Relaxed structures: Im-3m V(110) on I4/m Nb5Se4(110)

12 cells of V(110) on 3 of Nb5Se4(110), with [001] along [1-13]; the film is strained by +0.1% and −4.0% in the plane and +2.6% along its normal. The learned potential PET-MAD placed the film on the substrate, for up to three pairs of terminations. DFT then relaxed up to 6 Å on each side of the interface, with the rest of the substrate held and the rest of the film rigid, and the same atoms of each slab alone.

The interface (Nb30Se24V72), relaxed in r2SCAN+rVV10:
126
Lattice="5.1664 7.0034 0 -5.1664 7.0034 0 0 0 38.4" pbc="T T F"
Se -3.445 5.51 7.04
Se 0 5.51 7.04
Se 3.444 5.51 7.04
Nb 0 0.494 7.469
Nb -1.722 7.498 7.469
Nb 1.723 7.498 7.469
Se -1.721 2.446 7.735
Se 1.724 2.446 7.735
Se 0.002 9.45 7.735
Nb -1.721 4.702 8.983
Nb 1.723 4.702 8.983
Nb 0.001 11.705 8.983
Nb -3.443 6.944 9.453
Nb 0.001 6.944 9.453
Nb 3.445 6.944 9.453
Nb 0 2.243 9.835
Nb -1.722 9.246 9.835
Nb 1.722 9.246 9.835
Se 0 4.592 11.028
Se -1.722 11.595 11.028
Se 1.722 11.595 11.028
Nb -1.722 6.522 11.652
Nb 1.722 6.522 11.652
Nb 0 13.525 11.652
Se -3.444 8.57 11.779
Se 0 8.57 11.779
Se 3.444 8.57 11.779
Se -1.722 5.437 14.02
Se 1.722 5.437 14.02
Se 0 12.44 14.02
Nb -3.444 7.485 14.148
Nb 0 7.485 14.148
Nb 3.444 7.485 14.148
Se -0.007 2.417 14.781
Se 1.739 9.449 14.781
Se -1.738 9.45 14.753
Nb -3.404 4.806 16.011
Nb -0.021 4.773 15.994
Nb 3.423 4.795 15.982
Nb -1.703 7.075 16.301
Nb 1.708 7.075 16.307
Nb -0.015 0.065 16.355
Nb -1.709 2.357 16.824
Nb -3.438 9.306 16.792
Nb -0.018 9.364 16.77
Se 1.711 4.583 18.12
Se -0.032 11.696 18.099
Se -1.69 4.492 18.526
Nb -3.322 6.539 18.524
Nb 0.021 6.581 18.525
Nb 3.311 6.604 18.54
Se -1.691 8.668 18.724
Se 1.651 8.696 18.697
Se 0.01 1.519 18.843
V 3.002 9.784 20.62
V 2.082 5.202 20.682
V 0.368 9.79 20.663
V -0.408 12.139 20.666
V -0.549 5.146 20.821
V 1.315 7.399 20.85
V 0.415 2.882 20.927
V -3.075 5.051 20.86
V -1.398 7.41 20.883
V -3.88 7.484 20.927
V -2.239 9.899 20.893
V 3.939 7.457 20.954
V -1.343 3.947 22.907
V 2.979 6.288 22.945
V -0.475 8.633 22.902
V 2.113 8.618 22.891
V 1.232 10.928 22.867
V -1.326 10.973 22.885
V -0.466 1.644 22.97
V 1.253 4.009 22.955
V -2.202 6.263 23.007
V 0.372 6.305 22.971
V -3.049 8.648 22.993
V 0.414 13.272 22.972
V 0.395 9.782 25.04
V 0.379 2.784 25.109
V -3.066 5.105 25.075
V -0.484 5.127 25.092
V 2.102 5.14 25.072
V -3.901 7.447 25.123
V -1.339 7.462 25.108
V 1.239 7.473 25.078
V 3.836 7.455 25.083
V -2.192 9.792 25.083
V 2.964 9.773 25.079
V -0.473 12.115 25.05
V -0.477 1.618 27.273
V -1.338 3.952 27.273
V 1.246 3.952 27.273
V -2.199 6.287 27.273
V 0.384 6.287 27.273
V 2.968 6.287 27.273
V -3.06 8.621 27.273
V -0.477 8.621 27.273
V 2.107 8.621 27.273
V -1.338 10.956 27.273
V 1.245 10.956 27.273
V 0.384 13.29 27.273
V 0.385 2.779 29.443
V -3.059 5.113 29.443
V -0.476 5.113 29.443
V 2.107 5.113 29.443
V -3.92 7.448 29.443
V -1.337 7.448 29.443
V 1.246 7.448 29.443
V 3.829 7.448 29.443
V -2.198 9.782 29.443
V 0.385 9.782 29.443
V 2.968 9.782 29.443
V -0.476 12.117 29.443
V -0.475 1.61 31.471
V -1.336 3.944 31.471
V 1.248 3.944 31.471
V -2.197 6.279 31.471
V 0.387 6.279 31.471
V 2.97 6.279 31.471
V -3.058 8.613 31.471
V -0.475 8.613 31.471
V 2.109 8.613 31.471
V -1.336 10.948 31.471
V 1.248 10.948 31.471
V 0.386 13.282 31.471

The strained slab of Im-3m V(110) alone (V72), relaxed in r2SCAN+rVV10:
72
Lattice="5.1664 7.0034 0 -5.1664 7.0034 0 0 0 24" pbc="T T F"
V 0.372 2.78 6.692
V -3.073 5.115 6.691
V -0.491 5.117 6.692
V 2.094 5.115 6.692
V -3.934 7.449 6.692
V -1.35 7.448 6.691
V 1.232 7.45 6.692
V 3.817 7.449 6.692
V -2.212 9.784 6.692
V 0.372 9.783 6.692
V 2.954 9.785 6.692
V -0.491 12.119 6.692
V -0.489 1.614 8.743
V -1.351 3.949 8.744
V 1.233 3.948 8.743
V -2.212 6.283 8.744
V 0.371 6.283 8.744
V 2.955 6.283 8.744
V -3.073 8.617 8.743
V -0.49 8.617 8.744
V 2.094 8.617 8.744
V -1.351 10.951 8.743
V 1.232 10.952 8.744
V 0.371 13.286 8.744
V 0.371 2.782 10.874
V -3.073 5.116 10.874
V -0.49 5.116 10.874
V 2.094 5.116 10.874
V -3.934 7.451 10.874
V -1.351 7.45 10.874
V 1.233 7.451 10.874
V 3.816 7.451 10.874
V -2.212 9.785 10.874
V 0.371 9.785 10.874
V 2.955 9.785 10.874
V -0.49 12.119 10.874
V -0.49 1.613 13.071
V -1.351 3.948 13.071
V 1.232 3.948 13.071
V -2.212 6.282 13.071
V 0.371 6.282 13.071
V 2.954 6.282 13.071
V -3.074 8.617 13.071
V -0.49 8.617 13.071
V 2.093 8.617 13.071
V -1.351 10.951 13.071
V 1.232 10.951 13.071
V 0.371 13.285 13.071
V 0.372 2.774 15.241
V -3.073 5.109 15.241
V -0.489 5.109 15.241
V 2.094 5.109 15.241
V -3.934 7.443 15.241
V -1.351 7.443 15.241
V 1.233 7.443 15.241
V 3.816 7.443 15.241
V -2.212 9.778 15.241
V 0.371 9.778 15.241
V 2.955 9.778 15.241
V -0.49 12.112 15.241
V -0.488 1.605 17.269
V -1.349 3.94 17.269
V 1.234 3.94 17.269
V -2.21 6.274 17.269
V 0.373 6.274 17.269
V 2.956 6.274 17.269
V -3.071 8.609 17.269
V -0.488 8.609 17.269
V 2.095 8.609 17.269
V -1.349 10.943 17.269
V 1.234 10.943 17.269
V 0.373 13.277 17.269
